Relaxed point defects in B12SiC2 (Cm)

Each is one defect in a periodic cell, named by the atoms that it adds and removes. Nearby atoms may have rearranged, and its site needn't be the most stable one. Unless it was free, the lattice is the bulk crystal's, which may come from another functional.

One B vacancy (B95C16Si8, charge -3), loosely relaxed in r2SCAN:
119
Lattice="-8.8927 -5.6982 -0.0002 8.8927 -5.6982 0.0002 -5.7198 0 9.4186" pbc="T T T"
B -4.447 -8.535 0.011
B 0.007 -5.697 0.001
B -4.448 -2.853 0.006
B 0.912 -9.889 0.59
B 0.912 -7.199 0.587
B -3.526 -7.043 0.598
B 5.351 -7.035 0.588
B -3.525 -4.347 0.597
B 5.343 -4.349 0.596
B 0.91 -4.192 0.586
B 0.91 -1.504 0.587
B -0.557 -10.478 1.435
B -0.553 -0.91 1.44
B -1.988 -9.518 1.538
B -4.985 -7.604 1.472
B -1.985 -7.587 1.53
B 3.906 -7.629 1.461
B 2.463 -6.672 1.548
B -0.543 -6.616 1.455
B -0.545 -4.772 1.454
B 2.459 -4.723 1.547
B -4.984 -3.779 1.466
B -1.984 -3.811 1.526
B 3.906 -3.755 1.468
B -1.987 -1.878 1.533
B -6.42 -6.649 1.566
B -6.424 -4.745 1.559
B -3.496 -10.012 2.371
B -7.945 -7.165 2.351
B 0.95 -7.176 2.36
B -3.483 -7.005 2.396
B -3.48 -4.383 2.392
B -7.949 -4.228 2.353
B 0.947 -4.218 2.361
B -3.492 -1.377 2.366
B -4.355 -8.519 2.841
B -8.82 -5.693 2.803
B 0.077 -5.697 2.837
B -4.353 -2.869 2.835
B -2.595 -8.54 2.929
B 1.846 -5.697 2.936
B -2.594 -2.853 2.925
B -7.042 -5.698 2.988
C 0.815 -8.545 3.24
C -3.433 -5.693 3.211
C 0.816 -2.847 3.243
C 5.286 -5.696 3.253
B -0.518 -8.543 3.815
B 3.953 -5.699 3.831
B -0.516 -2.851 3.816
C -1.846 -8.556 4.408
C 2.608 -5.698 4.392
C -1.846 -2.843 4.403
Si -5.29 -8.437 4.533
C -6.585 -5.701 4.462
Si -0.901 -5.701 4.52
Si -5.288 -2.963 4.528
Si -9.656 -5.699 4.556
B -11.725 -5.7 4.712
B -2.927 -5.695 4.662
B -7.312 -2.849 4.716
B 1.58 -2.849 4.72
B -1.945 -9.903 5.295
B -1.949 -7.2 5.304
B 2.515 -7.066 5.275
B -6.475 -6.976 5.281
B -6.471 -4.423 5.278
B 2.516 -4.333 5.28
B -1.957 -4.195 5.306
B -1.939 -1.494 5.295
B -3.409 -10.475 6.162
B -4.848 -9.506 6.236
B -7.865 -7.651 6.199
B 1.047 -7.612 6.168
B -3.412 -6.602 6.172
B -3.416 -4.791 6.169
B -0.389 -4.753 6.243
B 1.048 -3.783 6.168
B -7.863 -3.743 6.194
B -4.852 -1.894 6.228
B -3.405 -0.923 6.162
B -4.846 -7.566 6.266
B -9.296 -6.686 6.276
B -0.382 -6.645 6.254
B -9.297 -4.718 6.27
B -4.844 -3.837 6.263
B -6.342 -10.032 7.059
B -10.807 -7.177 7.072
B -1.904 -7.176 7.06
B -6.374 -7.076 7.066
B -6.371 -4.322 7.066
B -10.809 -4.221 7.068
B -1.904 -4.219 7.062
B -6.338 -1.369 7.052
B -7.224 -8.574 7.55
B -11.682 -5.699 7.542
B -2.759 -5.699 7.548
B -7.222 -2.825 7.543
B -5.457 -8.543 7.635
B -9.915 -5.697 7.65
B -5.457 -2.855 7.632
B -1.004 -5.697 7.652
C 2.42 -5.708 7.934
C -2.038 -8.547 7.956
C -6.487 -5.7 7.969
C -2.034 -2.851 7.962
B -3.38 -8.542 8.51
B -7.825 -5.697 8.526
B 1.078 -5.699 8.516
B -3.378 -2.854 8.514
C -4.708 -8.543 9.107
C -9.159 -5.695 9.104
C -0.259 -5.685 9.12
C -4.712 -2.849 9.103
Si -8.137 -2.831 9.245
Si -8.136 -8.565 9.253
Si -12.588 -5.698 9.259
Si -3.678 -5.698 9.253
B 3.17 -5.695 9.4

One B vacancy (B95C16Si8, charge +2, atomic moments summing to 0.6 μB), loosely relaxed in r2SCAN:
119
Lattice="-8.8927 -5.6982 -0.0002 8.8927 -5.6982 0.0002 -5.7198 0 9.4186" pbc="T T T"
B 4.439 -8.547 0.006
B 0.001 -5.7 0
B 0.913 -9.874 0.547
B 0.905 -7.202 0.583
B -3.548 -7.027 0.589
B 5.327 -7.028 0.594
B -3.547 -4.363 0.601
B 5.334 -4.352 0.584
B 0.904 -4.195 0.589
B 0.899 -1.503 0.604
B -0.568 -10.379 1.354
B -0.588 -0.935 1.359
B -5.004 -7.628 1.468
B -2.007 -7.559 1.548
B 3.882 -7.626 1.463
B 2.448 -6.673 1.55
B -0.552 -6.62 1.454
B -0.551 -4.779 1.457
B 2.45 -4.734 1.549
B -5.006 -3.76 1.487
B 3.887 -3.767 1.458
B -2.016 -9.508 1.555
B -6.453 -6.649 1.555
B -6.48 -4.738 1.573
B -1.996 -3.839 1.562
B -2.016 -1.858 1.584
B 0.925 -9.829 2.32
B -3.514 -10.025 2.357
B 0.94 -7.181 2.354
B -3.515 -7.055 2.369
B -3.51 -4.335 2.376
B 0.946 -4.237 2.358
B 1.008 -1.577 2.376
B -3.526 -1.362 2.364
B -4.37 -8.545 2.833
B 0.077 -5.706 2.837
B -4.366 -2.843 2.842
B -2.616 -8.531 2.936
B 1.841 -5.706 2.937
B -2.61 -2.862 2.945
B -7.089 -5.716 2.986
C 5.262 -5.693 3.242
C 0.813 -8.556 3.271
C -3.652 -5.696 3.268
C 0.835 -2.867 3.263
B -0.534 -8.525 3.821
B -4.997 -5.692 3.82
B 3.922 -5.698 3.811
B -0.51 -2.882 3.823
C -1.866 -8.53 4.39
C -6.348 -5.698 4.407
C 2.59 -5.702 4.395
C -1.849 -2.873 4.39
Si -5.27 -8.553 4.54
Si -9.62 -5.73 4.472
Si -0.839 -5.704 4.543
Si -5.271 -2.849 4.547
B -11.705 -5.701 4.648
B -2.868 -5.7 4.721
B 1.6 -2.862 4.724
B -7.295 -2.846 4.718
B -1.91 -9.892 5.244
B -1.962 -7.202 5.301
B -6.39 -7.05 5.304
B 2.494 -7.037 5.298
B 2.499 -4.365 5.296
B -6.383 -4.349 5.308
B -1.958 -4.2 5.303
B -1.908 -1.52 5.255
B -3.372 -10.476 6.134
B -3.371 -0.92 6.135
B -4.828 -9.525 6.238
B -7.832 -7.634 6.169
B -4.84 -7.574 6.247
B 1.045 -7.624 6.173
B -9.257 -6.683 6.228
B -3.403 -6.616 6.174
B -3.404 -4.779 6.175
B -9.252 -4.74 6.21
B -7.828 -3.765 6.173
B 1.05 -3.775 6.173
B -4.833 -1.879 6.243
B -0.396 -6.674 6.255
B -0.4 -4.73 6.253
B -4.834 -3.826 6.261
B -10.773 -7.191 7.046
B -10.765 -4.216 7.037
B -6.342 -10.029 7.067
B -1.904 -7.179 7.067
B -6.342 -7.069 7.071
B -6.341 -4.329 7.077
B -1.909 -4.221 7.07
B -6.345 -1.366 7.069
B -7.206 -8.549 7.547
B -11.623 -5.703 7.492
B -2.772 -5.701 7.548
B -5.446 -8.547 7.632
B -9.877 -5.704 7.627
B -1.016 -5.699 7.642
B -7.211 -2.849 7.55
B -5.45 -2.845 7.648
C -2.007 -8.56 7.941
C -2.037 -2.845 7.948
C -6.464 -5.701 7.951
C 2.394 -5.699 7.955
B -3.348 -8.541 8.499
B -7.789 -5.697 8.531
B 1.032 -5.694 8.484
B -3.376 -2.846 8.519
C -4.686 -8.533 9.086
C -9.135 -5.69 9.094
C -0.279 -5.695 9.113
C -4.714 -2.842 9.12
Si -8.149 -8.543 9.246
Si -12.582 -5.698 9.238
Si -3.692 -5.7 9.25
Si -8.132 -2.845 9.262
B -5.723 -11.362 9.401
B -1.289 -2.846 9.416

One B vacancy (B95C16Si8, charge -2, atomic moments summing to 0.5 μB), loosely relaxed in r2SCAN:
119
Lattice="-8.8927 -5.6982 -0.0002 8.8927 -5.6982 0.0002 -5.7198 0 9.4186" pbc="T T T"
B -4.446 -8.541 0.006
B 0.002 -5.698 0.002
B -4.447 -2.854 0.007
B 0.911 -9.89 0.591
B 0.909 -7.201 0.589
B -3.534 -7.043 0.593
B 5.349 -7.039 0.591
B -3.532 -4.352 0.594
B 5.349 -4.353 0.593
B 0.906 -4.191 0.588
B 0.91 -1.505 0.59
B -0.551 -10.476 1.446
B -0.549 -0.914 1.449
B -1.988 -9.519 1.543
B -4.99 -7.608 1.466
B -1.992 -7.58 1.536
B 3.901 -7.633 1.465
B 2.46 -6.671 1.548
B -0.544 -6.617 1.458
B -0.547 -4.773 1.456
B 2.457 -4.723 1.545
B -4.988 -3.782 1.466
B -1.99 -3.817 1.538
B 3.904 -3.758 1.467
B -1.99 -1.878 1.54
B -6.423 -6.656 1.56
B -6.427 -4.741 1.555
B -3.496 -10.019 2.366
B -7.94 -7.167 2.356
B 0.95 -7.177 2.362
B -3.5 -7.026 2.385
B -3.497 -4.367 2.386
B -7.943 -4.228 2.357
B 0.947 -4.216 2.361
B -3.497 -1.374 2.365
B -4.357 -8.529 2.84
B -8.807 -5.695 2.815
B 0.082 -5.696 2.836
B -4.357 -2.864 2.84
B -2.6 -8.544 2.931
B 1.846 -5.696 2.938
B -2.601 -2.85 2.931
B -7.022 -5.697 2.982
C 0.82 -8.547 3.242
C -3.468 -5.697 3.217
C 0.82 -2.846 3.245
C 5.277 -5.698 3.253
B -0.512 -8.55 3.816
B 3.944 -5.698 3.829
B -0.512 -2.846 3.817
C -1.845 -8.553 4.4
C -6.486 -5.699 4.438
C 2.603 -5.697 4.397
C -1.846 -2.844 4.4
Si -5.291 -8.461 4.533
Si -9.692 -5.699 4.544
Si -0.872 -5.7 4.536
Si -5.289 -2.937 4.535
B -7.308 -8.541 4.716
B -11.738 -5.697 4.712
B -2.913 -5.696 4.673
B -7.308 -2.852 4.714
B -1.948 -9.896 5.297
B -1.956 -7.204 5.3
B 2.51 -7.059 5.284
B -6.438 -6.98 5.28
B -6.436 -4.415 5.277
B 2.509 -4.336 5.285
B -1.956 -4.191 5.302
B -1.948 -1.499 5.296
B -3.409 -10.47 6.163
B -4.849 -9.504 6.237
B -7.856 -7.635 6.185
B 1.045 -7.619 6.166
B -0.393 -6.66 6.25
B -3.411 -6.61 6.165
B -3.411 -4.78 6.165
B -0.395 -4.74 6.247
B -7.855 -3.755 6.182
B 1.045 -3.772 6.167
B -4.852 -1.894 6.233
B -3.408 -0.921 6.164
B -4.848 -7.564 6.263
B -9.295 -6.678 6.265
B -9.296 -4.722 6.261
B -4.845 -3.836 6.264
B -6.348 -10.026 7.061
B -10.807 -7.176 7.069
B -1.907 -7.178 7.062
B -6.367 -7.069 7.064
B -6.367 -4.326 7.065
B -10.806 -4.219 7.068
B -1.906 -4.218 7.064
B -6.346 -1.371 7.06
B -7.224 -8.559 7.545
B -11.677 -5.697 7.542
B -2.768 -5.698 7.539
B -7.223 -2.836 7.543
B -5.46 -8.541 7.637
B -9.914 -5.697 7.647
B -1.009 -5.698 7.644
B -5.46 -2.855 7.637
C 2.421 -5.7 7.941
C -2.039 -8.547 7.959
C -6.488 -5.699 7.967
C -2.037 -2.849 7.96
B -3.382 -8.544 8.512
B -7.825 -5.698 8.525
B 1.084 -5.697 8.52
B -3.382 -2.849 8.513
C -4.711 -8.544 9.107
C -9.159 -5.696 9.105
C -0.257 -5.695 9.11
C -4.713 -2.848 9.106
Si -8.14 -8.558 9.249
Si -3.688 -5.698 9.248
Si -8.14 -2.84 9.247
Si -12.586 -5.699 9.26
B 3.172 -5.697 9.41

One C vacancy (B96C15Si8, charge +2), loosely relaxed in r2SCAN:
119
Lattice="-8.8927 -5.6982 -0.0002 8.8927 -5.6982 0.0002 -5.7198 0 9.4186" pbc="T T T"
B -8.858 -5.696 0.017
B 0.007 -5.698 0.015
B 0.909 -9.878 0.591
B 0.914 -7.202 0.595
B -3.537 -7.04 0.589
B 5.366 -7.029 0.581
B -3.536 -4.355 0.588
B 5.367 -4.366 0.58
B 0.912 -4.192 0.593
B 0.915 -1.515 0.591
B -4.971 -7.66 1.436
B 3.908 -7.601 1.448
B 3.91 -3.789 1.449
B -4.969 -3.731 1.438
B -0.519 -10.471 1.491
B -6.398 -6.72 1.537
B 2.463 -6.665 1.547
B -0.54 -6.615 1.465
B -0.542 -4.777 1.464
B -6.398 -4.679 1.539
B 2.461 -4.733 1.544
B -0.514 -0.92 1.489
B -1.97 -9.519 1.558
B -1.994 -7.554 1.558
B -1.991 -3.845 1.561
B -1.973 -1.88 1.554
B -3.484 -10.036 2.354
B -7.92 -7.2 2.369
B 0.955 -7.173 2.364
B -3.53 -7.059 2.366
B -3.528 -4.336 2.365
B -7.921 -4.193 2.37
B 0.955 -4.22 2.363
B -3.484 -1.359 2.354
B -4.351 -8.564 2.812
B 0.089 -5.696 2.838
B -4.351 -2.83 2.811
B -2.602 -8.541 2.937
B -8.745 -5.696 2.87
B -6.97 -5.698 2.911
B 1.848 -5.696 2.939
B -2.602 -2.853 2.937
C 5.279 -5.698 3.245
C 0.826 -8.543 3.256
C -3.819 -5.698 3.283
C 0.826 -2.851 3.256
B -5.335 -5.699 3.369
B -0.526 -8.54 3.808
B 3.937 -5.699 3.799
B -0.526 -2.855 3.807
C -1.857 -8.547 4.395
C 2.607 -5.698 4.395
C -1.856 -2.848 4.395
Si -5.246 -8.549 4.515
Si -9.725 -5.701 4.544
Si -0.883 -5.699 4.511
Si -5.247 -2.854 4.516
B 1.575 -8.524 4.704
B -2.951 -5.697 4.688
B 6.035 -5.698 4.703
B 1.577 -2.868 4.703
B -1.95 -9.886 5.293
B -1.977 -7.205 5.283
B 2.494 -7.04 5.291
B 2.499 -4.356 5.291
B -1.976 -4.19 5.284
B -1.95 -1.51 5.293
B -6.387 -7.185 5.396
B -6.386 -4.216 5.39
B -3.402 -10.468 6.16
B -4.839 -9.51 6.249
B -7.869 -7.621 6.173
B 1.033 -7.612 6.167
B -0.416 -6.666 6.232
B -3.408 -6.606 6.166
B -3.409 -4.784 6.165
B -0.418 -4.733 6.229
B -7.862 -3.77 6.172
B 1.037 -3.778 6.168
B -4.847 -1.893 6.248
B -3.399 -0.926 6.157
B -4.841 -7.555 6.257
B -9.301 -6.665 6.255
B -9.302 -4.738 6.252
B -4.839 -3.845 6.26
B -6.347 -10.019 7.061
B -10.801 -7.184 7.068
B -1.913 -7.175 7.058
B -6.356 -7.053 7.117
B -6.357 -4.338 7.117
B -10.798 -4.213 7.067
B -1.914 -4.22 7.059
B -6.351 -1.378 7.061
B -11.662 -5.696 7.534
B -2.772 -5.697 7.542
B -7.222 -8.55 7.553
B -9.908 -5.698 7.646
B -1.014 -5.697 7.63
B -7.221 -2.845 7.554
B -5.455 -8.549 7.654
B -5.457 -2.849 7.656
C -2.025 -8.543 7.948
C -2.028 -2.854 7.949
C -6.488 -5.697 7.984
C 2.44 -5.696 7.966
B -3.351 -8.536 8.527
B -7.829 -5.697 8.55
B 1.085 -5.699 8.509
B -3.355 -2.858 8.528
C -4.692 -8.543 9.11
C -9.169 -5.698 9.109
C -0.247 -5.697 9.089
C -4.696 -2.847 9.11
Si -8.131 -8.545 9.264
Si -12.553 -5.699 9.253
Si -3.688 -5.698 9.252
Si -8.131 -2.854 9.264
B -1.261 -8.528 9.407
B -1.262 -2.868 9.407

One C vacancy (B96C15Si8, charge +1, atomic moments summing to 0.7 μB), loosely relaxed in r2SCAN:
119
Lattice="-8.8927 -5.6982 -0.0002 8.8927 -5.6982 0.0002 -5.7198 0 9.4186" pbc="T T T"
B 0.009 -5.698 0.027
B 0.901 -9.881 0.568
B 0.91 -7.202 0.598
B -3.549 -7.025 0.603
B 5.369 -7.042 0.581
B -3.547 -4.37 0.604
B 5.371 -4.354 0.58
B 0.908 -4.192 0.598
B 0.908 -1.514 0.568
B -4.996 -7.644 1.429
B 3.904 -7.61 1.445
B 3.906 -3.781 1.445
B -4.993 -3.747 1.429
B -0.539 -10.47 1.467
B -6.419 -6.71 1.485
B -0.544 -6.612 1.477
B -0.546 -4.779 1.476
B -6.418 -4.693 1.489
B 2.459 -4.73 1.548
B -0.534 -0.922 1.464
B -1.985 -9.504 1.555
B -2.022 -7.524 1.574
B 2.461 -6.669 1.551
B -2.019 -3.874 1.576
B -1.987 -1.896 1.551
B -7.926 -7.185 2.338
B -7.925 -4.211 2.339
B -3.494 -10.025 2.352
B 0.956 -7.179 2.368
B -3.596 -7.022 2.407
B -3.592 -4.372 2.407
B 0.956 -4.216 2.368
B -3.494 -1.369 2.353
B -4.374 -8.554 2.817
B -8.742 -5.697 2.84
B -6.966 -5.701 2.808
B 0.093 -5.697 2.848
B -4.372 -2.839 2.817
B -2.622 -8.524 2.939
B 1.852 -5.697 2.944
B -2.62 -2.869 2.939
C 0.827 -8.565 3.242
C 5.276 -5.698 3.235
C 0.825 -2.832 3.242
C -3.933 -5.696 3.391
B -0.527 -8.551 3.791
B 3.942 -5.698 3.808
B -0.526 -2.845 3.793
B -5.492 -5.685 3.915
C -1.855 -8.538 4.39
C 2.611 -5.698 4.404
C -1.855 -2.858 4.391
Si -5.273 -8.446 4.51
Si -9.716 -5.701 4.524
Si -0.881 -5.699 4.519
Si -5.27 -2.958 4.512
B -7.323 -8.515 4.692
B -2.949 -5.697 4.719
B 6.04 -5.698 4.687
B -7.325 -2.875 4.693
B -1.94 -9.885 5.278
B -1.962 -7.206 5.298
B 2.497 -7.078 5.275
B -6.3 -6.87 5.347
B -6.291 -4.533 5.346
B 2.503 -4.316 5.275
B -1.963 -4.189 5.299
B -1.94 -1.51 5.278
B -3.4 -10.454 6.136
B -7.82 -7.562 6.141
B -7.815 -3.828 6.138
B 1.052 -3.732 6.15
B -3.396 -0.938 6.133
B -4.834 -9.47 6.228
B 1.048 -7.657 6.151
B -9.286 -6.651 6.246
B -0.394 -6.683 6.232
B -3.374 -6.606 6.201
B -9.287 -4.75 6.242
B -3.375 -4.785 6.202
B -0.397 -4.716 6.229
B -4.84 -1.934 6.229
B -4.808 -7.532 6.288
B -4.806 -3.866 6.292
B -6.34 -9.996 7.046
B -6.343 -1.401 7.047
B -10.794 -7.181 7.056
B -1.887 -7.177 7.074
B -6.327 -7.034 7.107
B -6.324 -4.359 7.108
B -10.793 -4.215 7.055
B -1.888 -4.218 7.074
B -7.215 -8.514 7.534
B -11.674 -5.696 7.508
B -7.214 -2.882 7.534
B -5.451 -8.535 7.646
B -9.916 -5.696 7.637
B -2.737 -5.697 7.569
B -0.98 -5.697 7.636
B -5.451 -2.862 7.648
C 2.438 -5.696 7.915
C -2.021 -8.551 7.95
C -6.481 -5.698 8.006
C -2.022 -2.845 7.951
B -3.35 -8.539 8.53
B -7.831 -5.697 8.548
B 1.107 -5.699 8.504
B -3.353 -2.857 8.53
C -4.696 -8.536 9.102
C -9.177 -5.697 9.099
C -0.219 -5.699 9.1
C -4.699 -2.857 9.101
Si -12.586 -5.7 9.214
Si -8.13 -8.522 9.265
Si -3.683 -5.699 9.262
Si -8.129 -2.877 9.265
B -10.152 -8.552 9.411
B -14.607 -5.698 9.413
B -10.151 -2.844 9.412

One interstitial Si atom (B96C16Si9, charge +2), loosely relaxed in r2SCAN:
121
Lattice="-8.8927 -5.6982 -0.0002 8.8927 -5.6982 0.0002 -5.7198 0 9.4186" pbc="T T T"
B 4.41 -8.545 0.019
B 4.415 -2.885 0.039
B -0.005 -0.003 0.01
B 0.888 -9.894 0.599
B 0.902 -7.217 0.567
B 5.337 -7.038 0.611
B 5.348 -4.379 0.603
B 0.926 -4.175 0.567
B 0.898 -1.502 0.601
B -3.648 -7.098 0.659
B -3.744 -4.384 0.658
B -0.567 -6.647 1.434
B -0.542 -4.786 1.429
B -0.569 -10.483 1.465
B -2.001 -9.532 1.549
B -5.045 -7.689 1.522
B -2.038 -7.608 1.543
B 3.889 -7.597 1.472
B 2.433 -6.673 1.542
B 2.435 -4.736 1.547
B -2.064 -3.821 1.511
B 3.887 -3.809 1.491
B -5.065 -3.729 1.531
B -2.014 -1.89 1.507
B -0.565 -0.932 1.459
B -6.452 -6.688 1.57
B -6.47 -4.721 1.568
B -3.496 -10.051 2.38
B -7.962 -7.182 2.37
B 0.934 -7.188 2.353
B -3.529 -7.104 2.403
B -3.557 -4.328 2.403
B -7.972 -4.228 2.365
B 0.94 -4.203 2.357
B -3.492 -1.369 2.376
B -8.827 -5.706 2.846
B 0.049 -5.708 2.813
B -4.363 -2.82 2.844
B -4.371 -8.592 2.87
B -7.069 -5.701 2.943
B 1.81 -5.694 2.93
B -2.603 -2.852 2.939
B -2.607 -8.57 2.957
C 0.81 -8.547 3.245
C 0.821 -2.859 3.248
C -3.636 -5.713 3.264
C 5.31 -5.712 3.281
B -0.536 -8.551 3.801
B -4.977 -5.713 3.811
B 3.959 -5.694 3.821
B -0.498 -2.844 3.841
C -1.846 -8.556 4.423
C -6.307 -5.705 4.396
C 2.597 -5.68 4.364
C -1.844 -2.842 4.395
Si -0.844 -5.701 4.536
Si -5.242 -2.807 4.512
Si -5.277 -8.559 4.558
Si -9.677 -5.705 4.591
B 1.61 -8.527 4.671
B -11.707 -5.688 4.735
B -2.862 -5.701 4.715
B 1.589 -2.857 4.715
B -6.319 -4.331 5.222
B -1.934 -9.874 5.336
B -1.951 -7.205 5.303
B -6.406 -7.046 5.293
B 2.514 -7.01 5.272
B 2.496 -4.355 5.302
B -1.933 -4.187 5.297
B -1.934 -1.506 5.319
B 1.066 -7.59 6.148
B -7.742 -3.718 6.116
B -3.389 -10.468 6.194
B -7.852 -7.64 6.175
B -0.391 -6.67 6.249
B -3.405 -6.614 6.172
B -3.371 -4.765 6.163
B -0.385 -4.733 6.249
B -4.753 -3.751 6.217
B 1.049 -3.776 6.173
B -4.815 -1.838 6.223
B -3.378 -0.905 6.171
B -4.839 -9.517 6.267
B -4.846 -7.578 6.255
B -9.282 -6.707 6.303
B -9.236 -4.809 6.392
B -6.367 -7.064 7.049
B -6.156 -4.306 6.991
B -6.296 -1.314 7.032
B -6.354 -10.021 7.078
B -10.802 -7.195 7.095
B -1.905 -7.182 7.071
B -10.804 -4.227 7.114
B -1.886 -4.222 7.071
B -2.754 -5.696 7.534
B -7.229 -8.54 7.554
B -5.469 -8.542 7.649
B -11.679 -5.704 7.561
B -0.998 -5.705 7.643
B -7.763 -4.606 7.562
B -7.178 -2.751 7.553
B -5.41 -2.793 7.627
B -9.924 -5.746 7.753
C -6.447 -5.658 7.843
C -2.05 -8.545 7.968
C 2.424 -5.694 7.957
C -2.028 -2.87 7.968
B -3.396 -8.557 8.509
B 1.089 -5.719 8.532
B -3.348 -2.844 8.548
C -4.723 -8.554 9.108
C -0.253 -5.716 9.108
C -4.696 -2.831 9.102
Si -8.182 -8.552 9.247
Si -3.644 -5.699 9.243
Si -8.203 -2.864 9.172
C -9.39 -5.768 9.263
Si -12.588 -5.702 9.273
Si -7.676 -5.272 9.325
B -5.664 -5.694 9.357

One interstitial Si atom (B96C16Si9, charge +4), loosely relaxed in r2SCAN:
121
Lattice="-8.8927 -5.6982 -0.0002 8.8927 -5.6982 0.0002 -5.7198 0 9.4186" pbc="T T T"
B -8.855 -5.71 0.002
B -4.448 -2.856 0.002
B 4.446 -2.867 0.001
B 0.895 -9.885 0.592
B 0.91 -7.217 0.588
B -3.54 -7.049 0.594
B 5.357 -7.047 0.587
B -3.537 -4.371 0.593
B 5.359 -4.373 0.586
B 0.908 -4.202 0.587
B 0.895 -1.532 0.589
B -0.552 -10.476 1.458
B -1.985 -9.527 1.546
B -4.964 -7.661 1.474
B 3.901 -7.618 1.457
B 2.463 -6.683 1.548
B -0.543 -6.63 1.454
B -0.545 -4.787 1.453
B 2.46 -4.741 1.544
B -4.959 -3.757 1.478
B 3.902 -3.798 1.457
B -1.99 -1.892 1.541
B -0.55 -0.939 1.456
B -1.983 -7.583 1.551
B -6.413 -6.688 1.611
B -6.413 -4.745 1.612
B -1.977 -3.837 1.554
B -3.487 -10.053 2.36
B 0.953 -7.19 2.354
B -3.491 -7.106 2.365
B -3.486 -4.311 2.364
B -7.982 -4.21 2.367
B 0.952 -4.23 2.352
B 0.914 -1.512 2.367
B -3.488 -1.367 2.361
B -4.349 -8.583 2.828
B -8.879 -5.71 2.826
B 0.099 -5.71 2.814
B -4.348 -2.836 2.83
B -2.597 -8.568 2.941
B 1.849 -5.709 2.931
B -2.594 -2.848 2.941
B -7.162 -5.712 2.969
B -5.38 -5.704 2.995
C -3.774 -5.709 3.218
C 0.812 -2.869 3.25
C 0.811 -8.553 3.252
C 5.276 -5.71 3.251
B -0.536 -8.565 3.798
B 3.937 -5.709 3.805
B -0.533 -2.855 3.799
C -1.859 -8.565 4.4
C -6.426 -5.709 4.395
C 2.6 -5.709 4.392
C -1.857 -2.851 4.401
Si -5.302 -8.613 4.5
Si -0.778 -5.711 4.52
Si -5.304 -2.806 4.5
Si -9.75 -5.712 4.553
B 1.561 -8.531 4.705
B -2.799 -5.709 4.662
B 1.562 -2.886 4.704
B -2.873 -0.011 4.718
Si -4.761 -5.709 5.089
B -1.961 -9.901 5.308
B -1.922 -7.237 5.281
B -6.476 -7.098 5.278
B 2.481 -7.034 5.303
B 2.486 -4.382 5.303
B -6.479 -4.321 5.277
B -1.922 -4.181 5.28
B -1.961 -1.516 5.308
B -3.409 -10.483 6.173
B -4.842 -9.532 6.243
B -7.888 -7.655 6.188
B -4.892 -7.579 6.213
B 1.034 -7.629 6.173
B -0.406 -6.689 6.244
B -3.33 -6.642 6.186
B -3.332 -4.765 6.187
B -0.407 -4.736 6.243
B -7.888 -3.759 6.19
B -4.889 -3.842 6.216
B 1.039 -3.787 6.174
B -4.845 -1.89 6.241
B -3.408 -0.931 6.174
B -9.303 -6.685 6.261
B -9.305 -4.741 6.257
B -6.344 -10.036 7.075
B -10.807 -7.187 7.076
B -1.881 -7.209 7.088
B -6.397 -7.076 7.09
B -6.398 -4.343 7.09
B -10.806 -4.232 7.076
B -1.88 -4.21 7.087
B -6.346 -1.382 7.076
B -7.226 -8.566 7.551
B -11.666 -5.709 7.552
B -2.76 -5.709 7.566
B -7.228 -2.85 7.553
B -5.463 -8.548 7.656
B -9.91 -5.71 7.651
B -1.008 -5.71 7.651
B -5.465 -2.869 7.656
C -2.028 -8.561 7.957
C -6.5 -5.709 7.957
C 2.45 -5.709 7.963
C -2.028 -2.86 7.957
B -3.352 -8.561 8.546
B -7.84 -5.71 8.535
B 1.109 -5.709 8.54
B -3.351 -2.858 8.546
C -4.698 -8.559 9.107
C -9.171 -5.71 9.12
C -0.243 -5.71 9.094
C -4.699 -2.859 9.106
Si -8.14 -8.553 9.257
Si -12.548 -5.712 9.276
Si -3.699 -5.712 9.261
Si -8.142 -2.868 9.258
B -5.723 -5.71 9.415
